Relaxed point defects in BiAsTe3 (P21/m)

Each is one defect in a periodic cell, named by the atoms that it adds and removes. Nearby atoms may have rearranged, and its site needn't be the most stable one. Unless it was free, the lattice is the bulk crystal's, which may come from another functional.

Mg in place of one As atom (As9Bi10MgTe30, charge -1), relaxed in r2SCAN+rVV10:
50
Lattice="-7.1657 8.3543 -0.0793 -2.0278 0 10.9496 7.1657 12.5315 0.0793" pbc="T T T"
Te -1.927 9.404 0.234
Te -1.933 5.237 0.28
Te 5.222 9.4 0.346
Te -1.938 13.584 0.263
Te 5.255 13.595 0.401
Bi 0.735 5.235 1.611
Bi -6.41 9.399 1.628
Bi 0.772 9.405 1.564
Bi 0.751 13.539 1.581
Bi 0.737 17.746 1.642
Te -0.393 3.165 3.814
Te -3.978 5.247 3.78
Te -0.363 7.3 3.78
Te -3.885 9.403 3.785
Te -0.393 11.492 3.776
Te -3.96 13.568 3.804
Te -0.386 15.628 3.781
Te -0.429 19.81 3.809
Te 3.202 9.414 3.853
Te 3.202 13.577 3.859
Mg -6.312 9.4 5.408
As 0.948 9.416 5.425
As 0.923 13.565 5.422
As -2.939 3.125 5.504
As 0.937 5.254 5.458
As -2.98 7.357 5.468
As -3.008 11.425 5.489
As -2.926 15.649 5.505
As 0.953 17.733 5.474
As 4.209 11.479 5.551
Te -1.646 1.056 7.118
Te -5.222 7.28 7.081
Te 1.959 7.332 7.142
Te -5.221 11.505 7.115
Te 1.939 11.475 7.141
Te 1.953 15.641 7.147
Te -1.597 5.187 7.169
Te -1.626 9.381 7.16
Te -1.598 13.615 7.173
Te -1.614 17.761 7.172
Bi -2.753 3.145 9.337
Bi -2.811 7.29 9.29
Bi -2.826 11.495 9.277
Bi -2.739 15.663 9.318
Bi 4.373 11.489 9.443
Te -7.276 7.302 10.614
Te -0.088 7.292 10.636
Te -7.249 11.443 10.629
Te -0.081 11.477 10.627
Te -0.073 15.653 10.676

Mg in place of one As atom (As9Bi10MgTe30, charge +1), relaxed in r2SCAN+rVV10:
50
Lattice="-7.1657 8.3543 -0.0793 -2.0278 0 10.9496 7.1657 12.5315 0.0793" pbc="T T T"
Te 5.091 13.612 0.242
Te -1.939 9.389 0.269
Te -1.98 13.568 0.256
Te -1.849 5.253 0.369
Te 5.183 9.423 0.371
Bi -6.478 9.313 1.343
Bi 0.717 13.51 1.538
Bi 0.872 5.252 1.562
Bi 0.793 9.397 1.553
Bi 0.725 17.764 1.617
Te -0.388 7.21 3.738
Te -4.432 10.067 3.675
Te -0.477 11.472 3.733
Te -3.997 5.146 3.755
Te 3.207 13.462 3.824
Te -3.845 13.791 3.848
Te -0.416 15.677 3.788
Te 0.187 2.966 3.892
Te 3.234 9.42 3.878
Te -0.382 19.811 3.908
As 1.037 5.511 5.447
As 0.859 13.396 5.377
As 0.883 17.624 5.377
As -3.047 2.838 5.46
As 0.899 9.45 5.472
As 4.295 11.374 5.525
As -2.867 15.799 5.516
As -2.987 7.025 5.592
As -3.012 11.74 5.631
Mg -6.263 9.23 5.826
Te -1.57 5.306 7.059
Te -1.658 9.428 7.137
Te 1.876 11.429 7.104
Te 1.956 15.482 7.084
Te -1.666 1.052 7.174
Te -5.158 7.061 7.234
Te 1.946 7.45 7.165
Te -1.544 13.635 7.186
Te -1.568 17.802 7.217
Te -5.193 11.644 7.281
Bi -2.877 3.172 9.343
Bi -2.742 7.336 9.306
Bi -2.807 11.448 9.293
Bi 4.311 11.457 9.4
Bi -2.805 15.678 9.394
Te -7.269 7.226 10.477
Te -7.296 11.42 10.495
Te -0.009 7.319 10.648
Te -0.013 11.475 10.718
Te -0.106 15.673 10.669
